Relaxed point defects in Ga5As3Te3 (Cm)

Each is one defect in a periodic cell, named by the atoms that it adds and removes. Nearby atoms may have rearranged, and its site needn't be the most stable one. Unless it was free, the lattice is the bulk crystal's, which may come from another functional.

One Te vacancy (As15Ga25Te14, charge +2), relaxed in r2SCAN:
54
Lattice="-9.4274 0 6.6368 0 12.311 0 -8.2962 6.1555 -6.7032" pbc="T T T"
Te -8.268 6.107 -4.353
As -8.312 10.337 -4.246
As -8.328 14.3 -4.245
Ga -9.572 8.299 -3.931
Ga -6.003 14.483 -3.453
Ga -5.984 10.107 -3.435
Ga -9.567 16.258 -3.442
Ga -12.999 6.121 -3.19
Ga -5.837 6.157 -3.206
Ga -9.474 12.324 -3.202
Te -13.196 10.3 -0.853
Te -2.519 4.212 -0.804
Te -9.597 4.252 -0.821
As -5.643 6.023 -0.791
As -12.719 6.18 -0.782
Te -2.498 8.114 -0.801
Te -6.104 10.3 -0.797
As -16.287 12.32 -0.783
As -9.214 12.3 -0.765
Te -6.086 14.219 -0.835
Te -13.121 14.264 -0.794
As -2.144 12.311 -0.717
Ga -3.541 1.865 -0.091
Ga -14.174 7.956 -0.076
Ga -14.104 16.622 -0.097
Ga -7.07 4.227 -0.031
Ga -3.5 10.439 -0.033
Ga -10.575 14.217 -0.043
Ga -6.628 7.933 0.131
Ga -10.854 10.809 0.094
Te -10.603 6.188 2.234
Te -3.551 6.168 2.293
Te -14.191 12.294 2.284
Te -7.082 12.327 2.268
As -3.653 1.988 2.425
As -14.198 4.153 2.394
As -7.129 4.151 2.45
As -14.196 8.144 2.405
As -10.667 14.322 2.443
As -7.109 8.149 2.504
As -10.681 10.321 2.478
As -3.582 10.309 2.458
Ga -8.343 2.16 3.239
Ga -11.87 4.02 3.196
Ga -4.795 4.022 3.214
Ga -11.88 8.3 3.214
Ga -8.318 10.186 3.206
Ga -4.767 8.326 3.298
Ga -8.24 6.132 3.502
Ga -11.799 12.342 3.503
Te -8.361 10.362 5.838
Te -8.419 1.938 5.864
Ga -9.381 4.302 6.566
Ga -9.373 8.029 6.596

One Te vacancy (As15Ga25Te14, charge -2), relaxed in r2SCAN:
54
Lattice="-9.4274 0 6.6368 0 12.311 0 -8.2962 6.1555 -6.7032" pbc="T T T"
Te -8.356 6.155 -4.425
As -8.359 10.244 -4.25
As -11.756 8.141 -4.212
As -8.319 14.293 -4.245
Ga -6.029 10.195 -3.496
Ga -9.531 16.302 -3.492
Ga -5.992 14.501 -3.44
Ga -12.962 6.18 -3.254
Ga -6.004 6.213 -3.174
Ga -9.38 12.258 -3.222
Ga -9.466 8.281 -2.869
Te -6.092 10.386 -0.879
Te -13.163 14.241 -0.86
Te -9.635 4.12 -0.839
Te -2.499 4.172 -0.812
As -12.742 6.147 -0.815
Te -2.501 8.066 -0.797
Te -12.678 10.17 -0.807
As -9.155 12.227 -0.801
As -16.282 12.319 -0.815
As -2.181 12.259 -0.772
Te -6.032 14.401 -0.798
Te -16.671 16.542 -0.769
As -6.165 6.55 -0.739
Ga -7.893 8.333 -0.226
Ga -14.06 8.032 -0.088
Ga -9.973 9.953 -0.109
Ga -3.561 10.397 -0.072
Ga -17.666 10.496 -0.066
Ga -10.606 14.036 -0.098
Ga -17.65 14.177 -0.094
Ga -14.099 16.608 -0.068
Ga -3.488 1.832 0.012
Ga -7.083 4.421 -0.044
Te -10.607 6.173 2.248
Te -14.165 12.35 2.219
Te -3.54 6.148 2.306
Te -7.102 12.292 2.307
As -14.214 4.209 2.442
As -14.215 8.174 2.405
As -7.176 8.189 2.355
As -10.617 10.292 2.397
As -3.586 10.29 2.427
As -10.658 14.296 2.407
As -7.092 4.182 2.463
Ga -8.32 2.175 3.204
Ga -11.872 3.995 3.195
Ga -11.873 8.339 3.208
Ga -4.848 8.311 3.188
Ga -4.737 3.932 3.254
Ga -8.344 10.11 3.322
Ga -11.767 12.278 3.435
Ga -8.196 6.211 3.474
Te -8.329 2.02 5.842

One Te vacancy (As15Ga25Te14, charge +1, atomic moments summing to 0.5 μB), relaxed in r2SCAN:
54
Lattice="-9.4274 0 6.6368 0 12.311 0 -8.2962 6.1555 -6.7032" pbc="T T T"
Te -8.317 6.174 -4.371
As -8.32 14.314 -4.254
As -8.356 10.29 -4.23
Ga -6.029 10.139 -3.463
Ga -5.995 14.483 -3.454
Ga -9.533 16.302 -3.474
Ga -9.564 8.311 -3.263
Ga -5.904 6.148 -3.245
Ga -12.988 6.166 -3.223
Ga -9.431 12.309 -3.239
Te -13.187 10.296 -0.866
Te -9.595 4.233 -0.837
Te -2.515 4.201 -0.805
As -5.68 6.049 -0.822
As -12.733 6.18 -0.803
Te -2.49 8.115 -0.81
Te -6.09 10.314 -0.811
As -16.294 12.301 -0.793
As -9.206 12.303 -0.796
Te -6.046 14.228 -0.828
Te -13.13 14.263 -0.822
As -2.13 12.298 -0.741
Ga -14.178 7.96 -0.073
Ga -17.689 10.452 -0.089
Ga -10.583 14.201 -0.066
Ga -14.101 16.619 -0.106
Ga -3.49 1.858 -0.031
Ga -7.067 4.228 -0.044
Ga -3.497 10.44 -0.041
Ga -10.809 10.747 0.029
Ga -6.69 7.955 0.086
Te -10.612 6.183 2.227
Te -3.545 6.156 2.29
Te -14.186 12.303 2.26
Te -7.087 12.327 2.264
As -14.2 4.157 2.385
As -7.133 4.15 2.437
As -14.222 8.155 2.408
As -10.679 10.307 2.442
As -10.668 14.321 2.424
As -3.571 1.995 2.459
As -7.11 8.148 2.481
As -3.573 10.319 2.45
Ga -8.345 2.16 3.234
Ga -11.877 4.014 3.197
Ga -4.795 3.98 3.19
Ga -11.896 8.3 3.202
Ga -8.323 10.179 3.2
Ga -4.757 8.323 3.26
Ga -8.244 6.132 3.492
Ga -11.797 12.335 3.474
Te -8.361 10.356 5.834
Te -8.424 1.946 5.86
Ga -9.36 8.021 6.59

One Te vacancy (As15Ga25Te14, charge -1, atomic moments summing to 0.6 μB), loosely relaxed in r2SCAN:
54
Lattice="-9.4274 0 6.6368 0 12.311 0 -8.2962 6.1555 -6.7032" pbc="T T T"
Te -8.356 6.195 -4.345
As -11.817 8.146 -4.211
As -8.335 10.287 -4.227
As -8.307 14.317 -4.233
Ga -5.998 10.18 -3.465
Ga -9.546 16.301 -3.457
Ga -5.981 14.49 -3.411
Ga -12.971 6.16 -3.219
Ga -5.95 6.196 -3.159
Ga -9.393 12.3 -3.211
Ga -9.518 8.342 -3.067
Te -6.087 10.397 -0.855
Te -13.182 14.241 -0.878
Te -9.634 4.134 -0.814
Te -2.514 4.186 -0.804
As -12.74 6.149 -0.789
Te -2.486 8.07 -0.803
Te -12.74 10.191 -0.814
As -9.157 12.239 -0.796
As -2.156 12.249 -0.787
As -16.273 12.294 -0.789
Te -6.018 14.383 -0.766
Te -16.678 16.527 -0.775
As -6.104 6.514 -0.731
Ga -7.805 8.304 -0.23
Ga -10.049 9.988 -0.18
Ga -14.08 8.027 -0.082
Ga -3.541 10.398 -0.074
Ga -17.685 10.461 -0.078
Ga -10.62 14.048 -0.103
Ga -17.64 14.161 -0.084
Ga -14.108 16.602 -0.072
Ga -3.456 1.832 -0.007
Ga -7.073 4.407 -0.04
Te -14.167 12.341 2.224
Te -10.61 6.155 2.255
Te -3.538 6.152 2.298
Te -7.091 12.298 2.311
As -14.212 4.19 2.44
As -14.202 8.165 2.414
As -7.189 8.186 2.355
As -10.606 10.271 2.357
As -3.582 10.302 2.425
As -10.66 14.294 2.4
As -7.106 4.186 2.463
Ga -8.325 2.174 3.207
Ga -11.874 3.984 3.2
Ga -11.857 8.328 3.2
Ga -4.848 8.318 3.167
Ga -4.764 3.965 3.252
Ga -8.344 10.125 3.306
Ga -11.756 12.273 3.412
Ga -8.213 6.203 3.49
Te -8.347 1.99 5.847

One As vacancy (As14Ga25Te15, charge -3), relaxed in r2SCAN:
54
Lattice="-9.4274 0 6.6368 0 12.311 0 -8.2962 6.1555 -6.7032" pbc="T T T"
Te -8.254 6.154 -4.267
As -8.327 10.311 -4.231
As -8.32 14.318 -4.228
Ga -9.566 8.304 -3.436
Ga -5.959 10.137 -3.432
Ga -5.952 14.478 -3.426
Ga -9.575 16.316 -3.439
Ga -12.97 6.156 -3.198
Ga -9.432 12.315 -3.198
Ga -5.922 6.149 -2.579
Te -13.172 10.347 -0.859
Te -9.571 4.175 -0.83
Te -2.563 4.189 -0.815
As -12.78 6.16 -0.762
Te -9.519 8.145 -0.827
Te -2.55 8.124 -0.823
Te -6.061 10.312 -0.811
As -16.357 12.317 -0.808
As -9.264 12.315 -0.766
Te -6.057 14.236 -0.812
Te -13.179 14.263 -0.846
As -2.108 12.308 -0.739
Ga -6.785 4.686 -0.33
Ga -6.749 7.564 -0.286
Ga -3.548 1.822 -0.075
Ga -10.6 10.421 -0.092
Ga -3.555 10.484 -0.082
Ga -10.608 14.203 -0.092
Ga -14.139 8.029 -0.026
Ga -14.132 16.595 -0.022
Te -14.167 12.307 2.232
As -7.124 4.179 2.306
Te -10.629 6.154 2.288
Te -3.566 6.166 2.303
As -7.135 8.154 2.335
Te -7.097 12.321 2.35
As -3.587 2.003 2.434
As -14.246 8.102 2.449
As -10.646 10.318 2.42
As -3.593 10.31 2.428
As -10.639 14.305 2.42
As -14.238 4.207 2.458
Ga -8.307 2.232 3.246
Ga -11.914 3.963 3.17
Ga -4.856 3.985 3.209
Ga -11.919 8.344 3.161
Ga -4.866 8.34 3.226
Ga -8.315 10.1 3.264
Ga -8.171 6.157 3.446
Ga -11.77 12.31 3.465
Te -8.413 1.976 5.888
Te -8.401 10.355 5.91
Ga -9.427 4.314 6.617
Ga -9.421 8.015 6.617

One As vacancy (As14Ga25Te15, charge +1), relaxed in r2SCAN:
54
Lattice="-9.4274 0 6.6368 0 12.311 0 -8.2962 6.1555 -6.7032" pbc="T T T"
Te -8.369 6.151 -4.358
As -8.338 10.31 -4.228
As -8.332 14.314 -4.226
Ga -5.836 6.149 -3.811
Ga -9.575 8.367 -3.399
Ga -6.051 10.117 -3.367
Ga -6.042 14.501 -3.372
Ga -9.576 16.251 -3.396
Ga -12.981 6.157 -3.217
Ga -9.436 12.31 -3.193
Te -9.621 4.245 -0.79
Te -2.527 4.238 -0.807
As -12.766 6.162 -0.793
Te -9.611 8.061 -0.794
Te -2.525 8.083 -0.796
Te -13.085 10.39 -0.827
As -9.147 12.308 -0.78
Te -13.095 14.236 -0.837
Te -6.106 9.919 -0.734
As -16.285 12.315 -0.692
As -2.244 12.315 -0.697
Te -6.103 14.697 -0.744
Ga -14.131 8.052 -0.188
Ga -14.129 16.579 -0.195
Ga -10.526 10.451 -0.071
Ga -17.691 14.166 -0.086
Ga -10.527 14.163 -0.078
Ga -3.563 1.922 -0.028
Ga -7.088 4.82 0.026
Ga -7.082 7.483 0.031
Ga -3.564 10.4 -0.024
Te -7.052 12.309 2.226
As -14.14 4.064 2.326
Te -10.574 6.159 2.307
Te -3.538 6.153 2.27
As -14.15 8.242 2.334
As -10.65 10.32 2.424
Te -14.211 12.307 2.416
As -10.646 14.295 2.418
As -3.586 2.016 2.467
As -7.124 4.208 2.476
As -7.119 8.098 2.473
As -3.586 10.3 2.468
Ga -8.311 2.158 3.186
Ga -11.818 3.995 3.213
Ga -4.788 4.015 3.248
Ga -11.827 8.311 3.224
Ga -4.784 8.294 3.242
Ga -8.312 10.146 3.18
Ga -11.747 12.309 3.502
Ga -8.2 6.153 3.605
Te -8.405 1.979 5.829
Te -8.399 10.338 5.819
Ga -9.399 4.309 6.617

One As vacancy (As14Ga25Te15, charge -1), loosely relaxed in r2SCAN:
54
Lattice="-9.4274 0 6.6368 0 12.311 0 -8.2962 6.1555 -6.7032" pbc="T T T"
Te -8.35 6.148 -4.497
As -8.342 10.314 -4.229
As -8.35 14.345 -4.205
Ga -9.574 8.297 -3.498
Ga -6.019 10.156 -3.372
Ga -6.04 14.59 -3.372
Ga -9.577 16.337 -3.428
Ga -12.992 6.162 -3.208
Ga -5.948 6.343 -3.187
Ga -9.439 12.312 -3.19
Ga -6.723 7.044 -0.896
Te -9.413 7.949 -0.92
Te -9.613 4.185 -0.784
Te -2.536 4.226 -0.787
As -12.772 6.189 -0.779
Te -2.494 8.102 -0.806
Te -12.983 10.349 -0.817
As -9.148 12.288 -0.775
Te -13.141 14.28 -0.78
Te -6.093 9.8 -0.733
As -16.3 12.347 -0.722
As -2.259 12.3 -0.731
Te -6.12 14.615 -0.731
Ga -14.122 8.071 -0.124
Ga -10.406 10.333 -0.081
Ga -17.697 10.506 -0.079
Ga -10.566 14.131 -0.062
Ga -17.672 14.204 -0.059
Ga -3.585 1.896 -0.042
Ga -3.595 10.403 -0.03
Ga -14.138 16.642 -0.045
Ga -7.079 4.734 0.137
Te -10.602 6.17 2.31
Te -3.565 6.188 2.319
As -7.125 8.109 2.301
As -14.183 8.243 2.339
Te -7.09 12.301 2.287
As -3.61 2.018 2.446
As -10.607 10.307 2.424
Te -14.241 12.37 2.384
As -10.677 14.319 2.439
As -14.242 4.266 2.458
As -3.61 10.301 2.476
As -7.144 4.196 2.562
Ga -8.344 2.154 3.24
Ga -11.898 4.028 3.214
Ga -11.872 8.342 3.191
Ga -8.268 10.057 3.236
Ga -4.788 4.02 3.256
Ga -4.9 8.333 3.28
Ga -11.778 12.303 3.465
Ga -8.188 6.253 3.567
Te -8.4 2.006 5.875
Te -8.39 10.38 5.86

One As vacancy (As14Ga25Te15, charge -2, atomic moments summing to 0.6 μB), relaxed in r2SCAN:
54
Lattice="-9.4274 0 6.6368 0 12.311 0 -8.2962 6.1555 -6.7032" pbc="T T T"
Te -8.265 6.154 -4.328
As -8.327 10.305 -4.24
As -8.324 14.322 -4.236
Ga -9.557 8.295 -3.463
Ga -9.56 16.325 -3.454
Ga -5.972 10.131 -3.445
Ga -5.973 14.516 -3.44
Ga -12.971 6.151 -3.207
Ga -9.426 12.31 -3.21
Ga -5.904 6.203 -2.692
Te -9.602 4.198 -0.834
Te -2.537 4.207 -0.819
As -12.782 6.162 -0.776
Te -9.541 8.091 -0.847
Te -2.532 8.11 -0.821
Te -6.07 10.161 -0.805
Te -13.129 10.344 -0.835
As -16.331 12.318 -0.784
As -9.214 12.307 -0.783
Te -13.146 14.267 -0.838
Te -6.074 14.457 -0.804
As -2.159 12.313 -0.742
Ga -6.879 7.482 -0.215
Ga -3.552 1.862 -0.068
Ga -6.953 4.78 -0.135
Ga -14.139 8.027 -0.051
Ga -10.556 10.418 -0.093
Ga -3.553 10.454 -0.069
Ga -10.575 14.18 -0.089
Ga -14.132 16.603 -0.039
Te -10.618 6.153 2.29
Te -3.559 6.154 2.294
Te -14.185 12.324 2.277
Te -7.084 12.309 2.307
As -3.586 2.003 2.435
As -14.233 4.222 2.441
As -7.129 4.166 2.402
As -14.227 8.126 2.421
As -7.115 8.119 2.358
As -10.64 10.313 2.411
As -3.588 10.304 2.433
As -10.645 14.302 2.417
Ga -8.319 2.184 3.247
Ga -11.909 3.972 3.17
Ga -4.828 3.986 3.236
Ga -11.906 8.338 3.166
Ga -4.834 8.323 3.234
Ga -8.306 10.098 3.22
Ga -8.187 6.155 3.49
Ga -11.771 12.307 3.461
Te -8.412 1.966 5.881
Te -8.391 10.348 5.86
Ga -9.41 4.312 6.609
Ga -9.405 8.016 6.61

One Ga vacancy (As15Ga24Te15, charge -3), relaxed in r2SCAN:
54
Lattice="-9.4274 0 6.6368 0 12.311 0 -8.2962 6.1555 -6.7032" pbc="T T T"
Ga -8.282 10.45 -6.578
Te -8.287 6.183 -4.333
As -8.309 14.302 -4.224
As -8.133 10.307 -4.135
Ga -9.53 8.437 -3.491
Ga -5.931 14.461 -3.491
Ga -9.528 16.302 -3.464
Ga -12.992 6.133 -3.236
Ga -5.805 6.28 -3.217
Ga -9.402 12.215 -3.245
Te -6.019 10.305 -0.984
Te -9.586 4.166 -0.82
Te -2.5 4.173 -0.815
As -12.765 6.117 -0.822
As -5.701 6.179 -0.764
Te -9.573 8.128 -0.837
Te -2.481 8.148 -0.819
Te -16.64 8.151 -0.826
Te -13.137 10.288 -0.808
As -16.334 12.285 -0.761
As -9.236 12.299 -0.793
Te -13.155 14.23 -0.823
Te -6.057 14.292 -0.83
As -2.158 12.287 -0.731
Ga -7.025 4.311 -0.052
Ga -6.991 8.108 -0.075
Ga -10.588 10.441 -0.05
Ga -3.622 10.46 -0.077
Ga -10.595 14.142 -0.055
Ga -17.688 14.161 -0.082
Ga -14.124 16.586 -0.074
Ga -3.511 1.847 -0.047
Ga -14.095 7.931 0.065
Te -10.612 6.144 2.296
Te -3.567 6.174 2.33
Te -7.108 12.304 2.258
As -14.218 4.201 2.417
As -7.139 8.149 2.439
As -10.712 10.308 2.447
As -3.562 10.306 2.432
Te -14.213 12.303 2.352
As -10.646 14.302 2.445
As -3.584 1.989 2.454
As -7.111 4.161 2.453
As -14.32 8.356 2.466
Ga -11.887 3.981 3.194
Ga -12 8.293 3.156
Ga -8.372 10.136 3.209
Ga -8.322 2.165 3.257
Ga -4.784 3.983 3.263
Ga -4.813 8.346 3.254
Ga -8.227 6.149 3.519
Ga -11.865 12.339 3.468
Te -8.377 10.342 5.849

One Ga vacancy (As15Ga24Te15, charge -2, atomic moments summing to 0.6 μB), loosely relaxed in r2SCAN:
54
Lattice="-9.4274 0 6.6368 0 12.311 0 -8.2962 6.1555 -6.7032" pbc="T T T"
Ga -8.278 10.45 -6.607
Te -8.297 6.167 -4.354
As -8.145 10.297 -4.159
As -8.311 14.307 -4.228
Ga -9.533 8.42 -3.486
Ga -5.946 14.472 -3.475
Ga -9.541 16.301 -3.473
Ga -12.979 6.156 -3.201
Ga -5.857 6.222 -3.179
Ga -9.385 12.223 -3.238
Te -5.955 10.178 -1.198
Te -9.619 4.162 -0.827
Te -2.517 4.205 -0.8
As -12.757 6.145 -0.774
Te -9.588 8.097 -0.829
Te -2.504 8.154 -0.784
Te -13.145 10.329 -0.807
As -16.35 12.304 -0.791
As -9.208 12.271 -0.787
Te -13.147 14.224 -0.817
Te -6.069 14.273 -0.821
As -5.7 6.157 -0.737
As -2.154 12.312 -0.732
Ga -7.053 4.3 -0.052
Ga -7.011 8.095 -0.063
Ga -10.584 10.427 -0.055
Ga -3.61 10.493 -0.063
Ga -10.577 14.131 -0.054
Ga -17.683 14.183 -0.081
Ga -14.11 16.587 -0.07
Ga -3.515 1.87 -0.045
Ga -14.129 7.991 0.056
Te -10.64 6.162 2.281
Te -3.544 6.157 2.329
Te -14.205 12.33 2.338
Te -7.08 12.293 2.27
As -14.203 4.195 2.418
As -7.124 4.161 2.443
As -7.123 8.165 2.44
As -10.695 10.327 2.443
As -3.584 10.319 2.443
As -10.648 14.304 2.439
As -3.586 2.004 2.452
As -14.286 8.275 2.515
Ga -8.325 2.163 3.241
Ga -11.878 3.99 3.21
Ga -11.95 8.324 3.206
Ga -8.363 10.146 3.229
Ga -4.794 3.992 3.261
Ga -4.794 8.33 3.26
Ga -8.239 6.162 3.492
Ga -11.86 12.347 3.466
Te -8.375 1.973 5.858
Te -8.371 10.36 5.865

One interstitial Te atom (As15Ga25Te16, charge -2), loosely relaxed in r2SCAN:
56
Lattice="-9.4274 0 6.6368 0 12.311 0 -8.2962 6.1555 -6.7032" pbc="T T T"
Te -8.157 6.143 -4.531
As -8.299 10.327 -4.255
As -8.238 14.34 -4.348
As -11.798 8.143 -4.171
As -11.809 16.426 -4.207
Ga -5.981 10.095 -3.472
Ga -5.955 14.46 -3.455
Ga -9.411 16.346 -3.499
Ga -9.41 8.254 -3.408
Ga -12.981 6.123 -3.25
Ga -5.867 6.108 -3.159
Ga -9.439 12.488 -3.079
As -9.146 13.834 -1.058
Te -9.228 10.704 -1.026
Te -9.472 4.305 -0.9
Te -9.456 7.595 -0.86
As -12.739 6.098 -0.819
As -5.463 6.075 -0.765
Te -13.422 10.24 -0.816
Te -5.908 10.227 -0.824
As -16.265 12.279 -0.833
Te -5.946 14.229 -0.813
Te -13.352 14.277 -0.83
Te -2.426 4.181 -0.718
Te -2.44 8.046 -0.708
As -2.102 12.297 -0.535
Ga -6.955 4.303 -0.13
Ga -14.161 7.87 -0.078
Ga -6.95 7.853 -0.124
Ga -17.573 10.374 -0.101
Ga -14.158 16.622 -0.082
Ga -3.46 1.884 0.048
Ga -3.43 10.375 0.02
Ga -11.078 13.485 0.248
Ga -11.282 11.102 0.396
Te -7.068 12.281 2.151
Te -10.613 6.105 2.305
As -14.168 4.141 2.416
As -7.075 4.13 2.372
Te -3.533 6.128 2.407
As -14.188 8.089 2.414
As -7.079 8.118 2.368
Te -14.085 12.276 2.366
As -10.739 10.261 2.618
As -10.704 14.267 2.558
Ga -8.308 2.135 3.136
Ga -8.315 10.114 3.106
Ga -4.778 3.941 3.29
Ga -11.87 3.968 3.292
Ga -11.893 8.23 3.3
Ga -4.788 8.316 3.276
Ga -8.169 6.122 3.455
Ga -11.721 12.287 3.71
Te -8.38 10.382 5.74
Te -8.395 1.862 5.759
Ga -9.28 8.035 6.526

One interstitial Te atom (As15Ga25Te16, charge -1, atomic moments summing to 0.5 μB), loosely relaxed in r2SCAN:
56
Lattice="-9.4274 0 6.6368 0 12.311 0 -8.2962 6.1555 -6.7032" pbc="T T T"
Te -8.15 6.142 -4.549
As -8.254 14.35 -4.36
As -8.259 10.282 -4.307
As -11.82 8.14 -4.161
As -11.815 16.439 -4.206
Ga -9.424 8.244 -3.454
Ga -5.954 10.091 -3.466
Ga -5.975 14.463 -3.464
Ga -9.421 16.369 -3.521
Ga -12.978 6.121 -3.218
Ga -5.864 6.108 -3.162
Ga -9.37 12.367 -3.198
As -9.201 13.947 -1.191
Te -9.331 10.642 -1.124
Te -9.47 4.428 -0.905
Te -9.443 7.635 -0.87
As -12.739 6.095 -0.793
As -5.454 6.074 -0.769
Te -5.931 10.241 -0.819
Te -13.433 10.266 -0.788
As -16.273 12.298 -0.821
Te -13.279 14.249 -0.819
Te -6.069 14.214 -0.817
Te -2.463 4.144 -0.716
Te -2.461 8.036 -0.717
As -2.135 12.289 -0.528
Ga -6.953 4.323 -0.105
Ga -14.155 7.878 -0.064
Ga -6.917 7.856 -0.102
Ga -17.584 10.372 -0.143
Ga -14.135 16.593 -0.075
Ga -3.449 10.359 0.02
Ga -3.524 1.842 0.064
Ga -10.996 13.475 0.316
Ga -11.287 11.105 0.425
Te -7.062 12.285 2.177
Te -10.607 6.103 2.319
As -14.168 4.135 2.421
As -7.063 4.139 2.394
Te -3.524 6.129 2.394
As -14.177 8.084 2.42
As -7.062 8.114 2.386
Te -14.084 12.283 2.379
As -10.719 10.26 2.631
As -10.674 14.272 2.602
Ga -8.297 10.108 3.123
Ga -8.283 2.145 3.171
Ga -11.875 3.967 3.295
Ga -4.765 3.957 3.316
Ga -11.885 8.23 3.297
Ga -4.763 8.317 3.279
Ga -8.163 6.129 3.465
Ga -11.715 12.285 3.717
Te -8.358 10.369 5.747
Te -8.389 1.858 5.779
Ga -9.31 8.043 6.517

One interstitial As atom (As16Ga25Te15, charge +1), relaxed in r2SCAN:
56
Lattice="-9.4274 0 6.6368 0 12.311 0 -8.2962 6.1555 -6.7032" pbc="T T T"
Te -8.236 6.114 -4.457
As -8.249 10.269 -4.276
As -8.24 14.282 -4.303
Ga -9.467 8.286 -3.503
Ga -5.941 10.129 -3.455
Ga -5.904 14.462 -3.523
Ga -9.481 16.251 -3.545
Ga -9.355 12.276 -3.423
Ga -5.845 6.103 -3.232
Ga -12.641 6.123 -3.131
As -5.831 9.922 -1.01
As -9.686 12.174 -1.01
Te -9.521 4.161 -0.899
Te -9.501 8.017 -0.882
Te -13.22 10.244 -0.883
Te -13.086 14.174 -0.877
Te -5.924 14.291 -0.912
Te -2.437 4.182 -0.839
As -5.582 6.049 -0.822
Te -2.5 8.078 -0.809
As -2.079 12.239 -0.776
As -16.252 12.282 -0.826
As -12.627 6.081 -0.684
Ga -14.089 16.534 -0.154
Ga -3.393 1.832 -0.113
Ga -6.981 4.252 -0.121
Ga -14.149 7.889 -0.109
Ga -6.926 7.909 -0.136
Ga -10.736 10.186 -0.061
Ga -17.619 10.444 -0.118
Ga -3.544 10.435 -0.125
Ga -10.58 14.246 -0.052
Te -7.517 11.454 0.334
Te -10.565 6.128 2.238
Te -3.505 6.099 2.244
Te -14.121 12.273 2.206
As -14.146 4.138 2.336
As -3.478 1.972 2.389
As -7.058 4.158 2.375
As -14.191 8.115 2.384
As -7.033 8.078 2.358
As -10.672 10.243 2.403
As -3.516 10.265 2.381
As -10.62 14.272 2.41
Ga -8.325 10.014 3.104
Ga -4.746 3.917 3.195
Ga -11.836 3.978 3.165
Ga -11.873 8.246 3.205
Ga -4.727 8.283 3.196
Ga -8.347 2.298 3.26
Te -6.984 12.354 3.268
Ga -11.744 12.263 3.443
Ga -8.17 6.129 3.454
Te -8.354 10.241 5.81
Te -8.431 1.94 5.882
Ga -9.353 7.957 6.561

One interstitial As atom (As16Ga25Te15, charge +3), loosely relaxed in r2SCAN:
56
Lattice="-9.4274 0 6.6368 0 12.311 0 -8.2962 6.1555 -6.7032" pbc="T T T"
Te -8.284 6.146 -4.381
As -8.332 10.27 -4.311
As -8.288 14.31 -4.259
Ga -6.004 10.164 -3.625
Ga -9.537 8.3 -3.471
Ga -9.386 12.288 -3.4
Ga -5.969 14.466 -3.448
Ga -9.5 16.277 -3.448
Ga -12.782 6.145 -3.209
Ga -5.894 6.126 -3.181
Te -5.9 10.138 -0.914
Te -13.32 10.32 -0.864
As -9.613 12.291 -0.932
Te -9.538 4.246 -0.832
Te -2.538 4.24 -0.811
As -12.771 6.133 -0.798
As -5.639 6.056 -0.756
Te -2.537 8.125 -0.794
Te -9.61 8.154 -0.839
As -16.33 12.301 -0.822
Te -13.1 14.231 -0.833
Te -6.059 14.156 -0.827
As -2.064 12.387 -0.745
Ga -3.503 1.889 -0.074
Ga -7.009 4.196 -0.079
Ga -14.187 7.956 -0.089
Ga -14.12 16.556 -0.08
Ga -7.062 7.831 -0.011
Ga -10.872 10.357 -0.032
Ga -3.3 10.509 0.036
Ga -10.602 14.349 0.022
As -8.028 10.962 0.37
Te -10.647 6.169 2.245
Te -14.153 12.326 2.22
Te -3.543 6.126 2.284
As -3.551 2.008 2.42
As -14.204 4.152 2.405
As -7.111 4.173 2.407
As -14.219 8.126 2.402
As -7.11 8.139 2.456
As -10.694 10.317 2.452
As -3.528 10.27 2.474
Te -7.066 12.331 2.47
As -10.687 14.322 2.463
Ga -8.395 2.29 3.249
Ga -11.895 4.023 3.21
Ga -4.802 3.958 3.221
Ga -11.899 8.302 3.211
Ga -4.772 8.287 3.239
Ga -8.376 10.07 3.306
Ga -8.258 6.144 3.466
Ga -11.798 12.306 3.485
Te -8.433 1.912 5.848
Te -8.392 10.329 5.907
Ga -9.41 4.275 6.534
Ga -9.401 7.992 6.595

One interstitial As atom (As16Ga25Te15, charge -1), loosely relaxed in r2SCAN:
56
Lattice="-9.4274 0 6.6368 0 12.311 0 -8.2962 6.1555 -6.7032" pbc="T T T"
Te -8.822 5.801 -5.044
As -11.754 8.12 -4.163
As -8.308 10.321 -4.202
As -8.322 14.218 -4.222
Ga -9.661 16.147 -3.598
Ga -5.983 10.149 -3.429
Ga -6.014 14.511 -3.39
Ga -9.397 8.344 -3.27
Ga -12.938 6.127 -3.182
Ga -9.404 12.274 -3.116
Ga -5.551 6.26 -2.992
As -7.896 6.493 -2.721
Te -9.522 4.252 -0.947
Te -2.503 4.182 -0.762
As -12.753 6.138 -0.752
Te -2.486 8.13 -0.797
Te -6.118 10.311 -0.809
Te -13.168 10.385 -0.804
As -16.32 12.29 -0.804
As -2.268 12.298 -0.831
Te -13.138 14.28 -0.789
Te -6.028 14.261 -0.757
As -9.22 12.374 -0.696
Te -9.722 8.273 -0.6
As -5.501 6.169 -0.486
Ga -14.104 8.017 -0.071
Ga -7.109 7.954 -0.052
Ga -17.68 10.443 -0.057
Ga -17.669 14.143 -0.076
Ga -10.558 14.281 -0.095
Ga -3.485 1.859 0.049
Ga -6.995 4.308 -0.035
Ga -3.587 10.429 -0.026
Ga -10.641 10.594 0.048
Ga -14.143 16.613 -0.049
Te -14.247 12.351 2.227
Te -10.647 6.135 2.29
Te -7.048 12.318 2.322
Te -3.506 6.13 2.39
As -7.184 8.103 2.445
As -14.096 8.214 2.422
As -10.663 14.332 2.413
As -7.111 4.119 2.467
As -14.217 4.194 2.458
As -3.716 10.206 2.461
As -10.655 10.411 2.498
Ga -11.886 3.975 3.234
Ga -11.795 8.381 3.208
Ga -8.305 10.137 3.211
Ga -8.343 2.146 3.259
Ga -4.759 3.937 3.271
Ga -4.892 8.242 3.274
Ga -11.86 12.373 3.416
Ga -8.252 6.107 3.487
Te -8.366 10.31 5.818
Te -8.389 1.932 5.901
